Relaxed surfaces of ZnCu2HfS4 (I-42m)

Miller indices refer to the conventional cell with roughly a = 5.5 Å, c = 10.8 Å. A slab's termination, or an adsorbate's site, needn't be the most stable one. Unless it was free, the lattice is the bulk crystal's, which may come from another functional.

A (001) slab (4 Cu, 2 Hf, 8 S and 2 Zn atoms), relaxed in r2SCAN:
16
Lattice="5.451 0 0 0 5.451 0 0 0 25.6163" pbc="T T F"
S 3.935 1.237 8.729
Cu 0 2.726 8.749
S 1.516 4.214 8.729
Zn 2.726 2.726 10.116
Hf 0 0 10.154
S 1.393 1.403 11.546
S 4.058 4.048 11.546
Cu 2.726 0 12.803
Cu 0 2.726 12.813
S 4.119 1.322 14.07
S 1.332 4.129 14.07
Zn 0 0 15.5
Hf 2.726 2.726 15.462
Cu 2.726 0 16.867
S 1.21 1.489 16.887
S 4.241 3.962 16.887

A (001) slab with H added as an adsorbate (4 Cu, 1 H, 2 Hf, 8 S and 2 Zn atoms, net moment 0.4 μB), relaxed in r2SCAN with the first 11 atoms held:
17
Lattice="5.451 0 0 0 5.451 0 0 0 25.6163" pbc="T T F"
S 3.935 1.237 7.479
Cu 0 2.726 7.499
S 1.516 4.214 7.479
Hf 0 0 8.904
Zn 2.726 2.726 8.866
S 1.393 1.403 10.296
S 4.058 4.048 10.296
Cu 2.726 0 11.553
Cu 0 2.726 11.563
S 4.119 1.322 12.82
S 1.332 4.129 12.82
Zn 0.004 0.026 14.208
Hf 2.691 2.739 14.301
S 4.393 3.92 15.578
S 1.258 1.372 15.711
H 1.68 3.91 15.703
Cu 2.625 5.17 15.722

A (001) slab with H added as an adsorbate (4 Cu, 1 H, 2 Hf, 8 S and 2 Zn atoms, net moment 1 μB), relaxed in r2SCAN with the first 11 atoms held:
17
Lattice="5.451 0 0 0 5.451 0 0 0 25.6163" pbc="T T F"
S 3.935 1.237 7.479
Cu 0 2.726 7.499
S 1.516 4.214 7.479
Hf 0 0 8.904
Zn 2.726 2.726 8.866
S 1.393 1.403 10.296
S 4.058 4.048 10.296
Cu 2.726 0 11.553
Cu 0 2.726 11.563
S 4.119 1.322 12.82
S 1.332 4.129 12.82
H 4.189 3.726 12.812
Hf 2.945 2.942 14.2
Zn 0.076 0.054 14.272
S 1.305 1.64 15.506
Cu 2.851 0.199 15.658
S 4.345 4.143 15.795

A (001) slab with H added as an adsorbate (4 Cu, 1 H, 2 Hf, 8 S and 2 Zn atoms, net moment 1 μB), relaxed in r2SCAN with the first 11 atoms held:
17
Lattice="5.451 0 0 0 5.451 0 0 0 25.6163" pbc="T T F"
S 3.935 1.237 7.479
Cu 0 2.726 7.499
S 1.516 4.214 7.479
Hf 0 0 8.904
Zn 2.726 2.726 8.866
S 1.393 1.403 10.296
S 4.058 4.048 10.296
Cu 2.726 0 11.553
Cu 0 2.726 11.563
S 4.119 1.322 12.82
S 1.332 4.129 12.82
Zn 0.125 0.131 14.229
Hf 2.631 2.66 14.24
Cu 2.934 5.382 14.336
S 4.299 3.927 15.527
S 1.533 1.127 15.728
H 3.87 4.605 16.637

A (001) slab (4 Cu, 2 Hf, 8 S and 2 Zn atoms), relaxed in HSE06+D4 with the first 11 atoms held:
16
Lattice="5.451 0 0 0 5.451 0 0 0 25.6163" pbc="T T F"
S 3.935 1.237 7.479
Cu 0 2.726 7.499
S 1.516 4.214 7.479
Hf 0 0 8.904
Zn 2.726 2.726 8.866
S 1.393 1.403 10.296
S 4.058 4.048 10.296
Cu 2.726 0 11.553
Cu 0 2.726 11.563
S 4.119 1.322 12.82
S 1.332 4.129 12.82
Zn 0 0 14.229
Hf 2.726 2.726 14.191
S 1.207 1.504 15.606
S 4.244 3.947 15.606
Cu 2.726 0 15.653

A (001) slab with H added as an adsorbate (4 Cu, 1 H, 2 Hf, 8 S and 2 Zn atoms, net moment 1 μB), relaxed in HSE06+D4 with the first 11 atoms held:
17
Lattice="5.451 0 0 0 5.451 0 0 0 25.6163" pbc="T T F"
S 3.935 1.237 7.479
Cu 0 2.726 7.499
S 1.516 4.214 7.479
Hf 0 0 8.904
Zn 2.726 2.726 8.866
S 1.393 1.403 10.296
S 4.058 4.048 10.296
Cu 2.726 0 11.553
Cu 0 2.726 11.563
S 4.119 1.322 12.82
S 1.332 4.129 12.82
Zn 0.004 0.013 14.178
Hf 2.687 2.733 14.259
S 4.408 3.872 15.552
S 1.266 1.354 15.653
H 1.734 3.927 15.691
Cu 2.686 5.169 15.784
